Relaxed structures from a DFT study of O on N's site in a stack of amorphous HfO2 and amorphous SiO2 between TiN(001) electrodes with 1.7 more O per nm²

They can include metastable forms and reference structures, such as a clean host or a free molecule. Learned potentials proposed many of the starting structures, and made any amorphous part.

A periodic cell (Hf35N64O123Si24Ti65), relaxed in r2SCAN:
311
Lattice="10.79 0 0 0 10.79 0 -0.2897 2.055 31.5144" pbc="T T T"
N 6.381 0.283 0.044
N 5.536 4.413 0.025
N 0.561 7.72 0.01
N 8.858 9.406 0.037
N 2.237 10.217 0.036
N 3.925 1.937 0.055
N 8.051 2.734 0.104
Ti 3.468 4.01 0.143
N 9.694 5.271 0.072
Ti 0.991 5.687 0.14
Ti 5.12 6.491 0.143
N 7.182 6.875 0.07
Ti 2.641 8.135 0.144
N 4.679 8.549 0.057
Ti 4.308 10.618 0.082
Ti 5.954 2.323 0.167
Ti 6.414 0.272 2.137
N 8.468 0.683 2.101
Ti 10.535 1.088 2.075
N 1.807 1.509 2.083
Ti 3.865 1.918 2.14
N 5.971 2.337 2.14
Ti 8.089 2.748 2.123
N 10.123 3.171 2.086
Ti 1.38 3.528 2.118
N 3.473 3.998 2.131
Ti 5.582 4.418 2.101
N 7.62 4.819 2.113
Ti 9.657 5.245 2.123
N 0.972 5.66 2.105
Ti 3.063 6.066 2.134
N 5.139 6.491 2.131
Ti 7.233 6.903 2.125
N 9.277 7.327 2.092
Ti 0.518 7.772 2.136
N 2.628 8.157 2.116
Ti 4.734 8.568 2.147
N 6.802 8.982 2.095
Ti 8.875 9.402 2.108
N 0.146 9.822 2.073
Ti 2.193 10.27 2.113
N 4.306 10.639 2.118
N 10.533 1.095 4.236
Ti 5.977 2.248 4.224
N 1.38 3.578 4.234
Ti 3.373 3.987 4.225
O 5.557 4.415 4.244
N 9.7 5.248 4.228
Ti 0.963 5.671 4.213
Ti 5.115 6.575 4.222
N 7.208 6.899 4.246
N 0.56 7.75 4.229
Ti 2.631 8.152 4.234
N 4.724 8.575 4.246
Ti 6.811 9.007 4.232
N 8.875 9.401 4.221
Ti 4.298 10.628 4.249
N 6.39 11.042 4.247
Ti 8.461 0.691 4.298
Ti 1.817 1.502 4.295
N 3.882 1.927 4.26
N 8.04 2.757 4.251
Ti 10.127 3.16 4.275
Ti 7.713 4.834 4.275
N 3.055 6.073 4.251
Ti 9.278 7.324 4.269
Ti 0.15 9.823 4.252
N 2.217 10.231 4.259
N 5.955 2.339 6.341
N 3.463 4.008 6.321
Ti 9.681 5.255 6.324
N 5.14 6.485 6.323
Ti 0.573 7.757 6.326
N 2.652 8.156 6.346
Ti 4.736 8.554 6.34
Ti 8.891 9.384 6.335
N 8.453 0.679 6.38
Ti 10.526 1.077 6.375
N 1.803 1.514 6.384
Ti 3.883 1.949 6.409
Ti 8.009 2.764 6.385
N 10.098 3.167 6.394
Ti 1.377 3.587 6.355
Ti 5.543 4.418 6.398
N 7.612 4.824 6.367
N 0.976 5.669 6.354
Ti 3.086 6.077 6.389
Ti 7.192 6.888 6.384
N 9.286 7.316 6.38
N 6.808 8.98 6.395
N 0.154 9.815 6.38
Ti 2.215 10.229 6.413
N 4.307 10.638 6.376
Ti 6.392 11.041 6.357
Ti 8.428 0.64 8.443
Ti 1.75 1.56 8.442
Ti 5.935 2.325 8.428
Ti 10.117 3.219 8.443
Ti 3.414 4.022 8.377
N 5.525 4.417 8.374
N 9.696 5.237 8.418
Ti 0.911 5.689 8.439
Ti 5.164 6.524 8.399
N 0.574 7.747 8.435
Ti 2.662 8.156 8.421
N 4.765 8.578 8.417
N 8.895 9.386 8.413
Ti 4.368 10.566 8.386
N 3.854 1.917 8.539
N 1.347 3.62 8.464
Ti 7.632 4.78 8.453
N 3.066 6.082 8.529
N 7.227 6.896 8.542
Ti 9.336 7.309 8.465
Ti 6.833 9.043 8.542
Ti 0.124 9.755 8.467
N 6.372 11.042 8.482
N 10.529 1.094 8.555
N 8.02 2.74 8.605
N 2.263 10.225 8.705
O 2.899 8.069 10.447
O 8.516 0.683 10.491
O 5.836 2.473 10.476
O 7.582 4.763 10.499
O 5.192 6.454 10.531
O 9.234 7.109 10.536
O 0.194 9.891 10.485
O 1.669 1.905 10.6
O 3.126 4.02 10.569
O 1.013 5.806 10.567
O 7.146 8.899 10.603
Hf 3.858 2.097 10.69
O 10.087 3.04 10.687
Hf 3.264 6.109 10.686
Hf 7.182 6.786 10.73
Hf 7.775 2.761 10.925
Hf 2.157 9.792 11.044
Hf 10.592 0.997 11.095
O 3.963 10.839 11.218
Hf 1.027 3.937 11.391
Hf 10.483 7.063 12.031
Hf 7.907 10.137 12.032
O 1.38 8.182 12.395
O 6.818 1.136 12.478
O 1.314 11.092 12.504
O 10.49 5.04 12.626
O 2.634 5.509 12.625
O 9.435 1.092 12.727
O 3.874 2.152 12.742
O 9.37 8.806 12.742
O 7.973 3.472 12.846
O 7.154 6.661 12.84
O 6.108 9.509 12.937
O 5.095 4.477 13.155
Hf 4.925 11.19 13.197
O 1.4 3.145 13.441
Hf 6.85 4.839 13.815
Hf 2.312 7.17 13.846
O 4.165 7.71 13.845
Hf 3.388 3.916 13.968
Hf 8.05 1.752 14.096
O 10.497 6.977 14.186
Hf 6.127 7.914 14.18
Hf 1.83 1.06 14.304
O 3.349 10.38 14.275
O 8.219 10.405 14.405
Hf 10.643 4.736 14.617
Hf 9.816 8.985 14.755
O 5.95 11.638 14.941
O 1.798 5.486 15.037
O 0.204 10.729 15.005
O 3.512 2.098 15.092
O 9.674 2.942 15.053
O 6.771 3.24 15.178
O 6.068 6.166 15.227
O 1.735 8.386 15.391
O 8.555 5.197 15.48
O 8.003 8.122 15.471
O 4.207 4.265 15.82
O 5.524 9.09 15.784
Hf 3.534 9.219 16.101
O 8.191 1.46 16.238
O 1.267 2.027 16.221
Hf 5.109 2.298 16.267
Hf 7.131 10.325 16.265
O 3.482 7.051 16.518
Hf 10.249 1.124 16.558
O -0.048 5.326 16.746
O 10.321 7.907 16.696
Hf 8.213 3.512 16.768
Hf 1.404 6.819 16.814
Hf 5.007 5.74 16.867
Hf 8.629 6.724 16.901
O 9.181 10.111 16.942
O 3.132 10.887 16.961
O 6.226 3.917 17.519
O 6.085 11.606 17.531
O 9.873 2.787 17.733
O 6.727 6.787 17.703
Hf 2.237 1.591 17.983
O 4.094 2.563 18.111
O 0.505 11.076 18.119
O 1.477 8.47 18.188
O 6.988 9.359 18.159
O 8.669 4.98 18.262
Hf 10.309 9.226 18.401
O 4.139 9 18.526
Hf 0.064 4.31 18.595
O 1.607 5.796 18.624
O 4.472 6.236 18.764
O 9.138 7.472 18.984
O 1.492 3.122 19.073
Hf 5.743 7.955 19.065
O 7.531 2.141 19.192
Hf 5.811 3.091 19.317
Hf 7.03 11.009 19.339
Hf 2.526 9.19 19.718
O 9.003 10.344 19.92
O 2.723 11.333 19.873
Hf 2.945 5.745 20.109
Hf 8.41 5.942 20.122
O 5.323 12.023 20.146
O 0.453 9.313 20.383
O 10.154 4.792 20.545
O 7.034 4.336 20.558
O 4.576 4.498 20.627
O 6.306 6.692 20.629
O 6.299 9.398 20.615
O 3.068 7.597 20.702
Si 3.915 11.715 20.898
Si 10.013 10.044 21.183
Si 5.879 5.25 21.282
O 1.721 5.138 21.567
O 4.131 10.265 21.635
O 3.733 2.152 21.931
O 10.569 11.338 21.936
Si 0.293 4.544 21.952
O 8.413 6.245 22.041
Si 5.678 9.828 22.042
O 0.387 2.975 22.294
O 9.295 9.078 22.272
O 6.523 11.139 22.512
O 5.748 5.205 22.873
Si 0.442 1.548 23.009
O 5.638 8.744 23.223
O 10.366 5.188 23.253
O 1.973 11.894 23.339
Si 3.361 1.898 23.519
O 6.565 2.802 23.502
Si 8.927 5.896 23.52
O 0.648 8.48 23.607
Si 9.82 8.658 23.763
Si 6.225 12.049 23.846
O 3.191 9.209 24.03
Si 6.409 4.319 24.08
O 4.621 11.863 24.13
O 7.874 4.96 24.338
O 9.13 7.302 24.285
O 10.492 12.216 24.438
O 3.186 3.199 24.454
Si 4.618 8.572 24.47
Si 1.761 8.895 24.716
O 4.337 7.012 24.789
O 9.542 9.82 24.842
O 7.093 11.486 25.043
O 5.408 4.269 25.356
Si -0.221 10.927 25.447
O 1.243 10.221 25.461
Si 3.858 3.925 25.763
O 1.964 7.668 25.758
O 5.145 9.202 25.865
Si 3.298 6.796 26.042
O 2.975 5.242 26.064
Si 7.165 11.585 26.669
O 10.253 11.362 26.935
O 7.877 2.213 26.96
O 7.875 10.211 27.147
O 3.768 3.129 27.151
O 5.632 11.732 27.186
O 4.011 7.377 27.386
Si 4.925 8.73 27.431
O 8.214 4.814 27.587
O 8.677 7.502 27.61
O 1.705 12.449 27.63
O 10.186 3.02 27.825
Si 8.585 3.271 27.975
Si 0.125 12.374 28.022
Si 7.913 8.886 28.11
O 6.324 8.474 28.151
O 4.168 9.897 28.285
Si 2.835 2.556 28.364
Si 8.538 6.126 28.525
Si 5.004 11.28 28.61
O 3.932 12.397 29.202
O 2.096 3.525 29.398
O 9.8 5.644 29.441
O 8.092 2.916 29.468
O 8.672 9.293 29.471
O -0.083 11.806 29.493
O 7.34 6.502 29.554
O 6.239 11.058 29.581
Ti 8.142 2.769 31.286
Ti 1.613 3.574 31.271
Ti 9.892 5.267 31.268
Ti 8.947 9.351 31.283
Ti -0.137 11.845 31.337
Ti 7.301 6.84 31.363
Ti 6.497 11.065 31.444
N 10.268 3.182 31.508
N 1.128 5.637 31.498
N 2.763 8.13 31.498
